Relaxed crystal structures

Sc3Zr3N4 (C2/m), relaxed in r2SCAN:
{"group": "C2/m", "cell": {"a": 14.01, "b": 3.243, "c": 6.507, "beta": 103.82}, "sites": [["Sc", "2a", 0, 0, 0], ["Zr", "4i", 0.3339, 0, 0.6518], ["Sc", "4i", 0.3361, 0, 0.184], ["Zr", "2c", 0, 0, 0.5], ["N", "4i", 0.1668, 0, 0.593], ["N", "4i", 0.498, 0, 0.2467]]}

Sc5NbN4 (C2/m), relaxed in r2SCAN:
{"group": "C2/m", "cell": {"a": 13.805, "b": 3.175, "c": 6.419, "beta": 103.57}, "sites": [["Sc", "2a", 0, 0, 0], ["Sc", "4i", 0.3347, 0, 0.6499], ["Sc", "4i", 0.339, 0, 0.1859], ["Nb", "2c", 0, 0, 0.5], ["N", "4i", 0.1676, 0, 0.5864], ["N", "4i", 0.5001, 0, 0.2494]]}
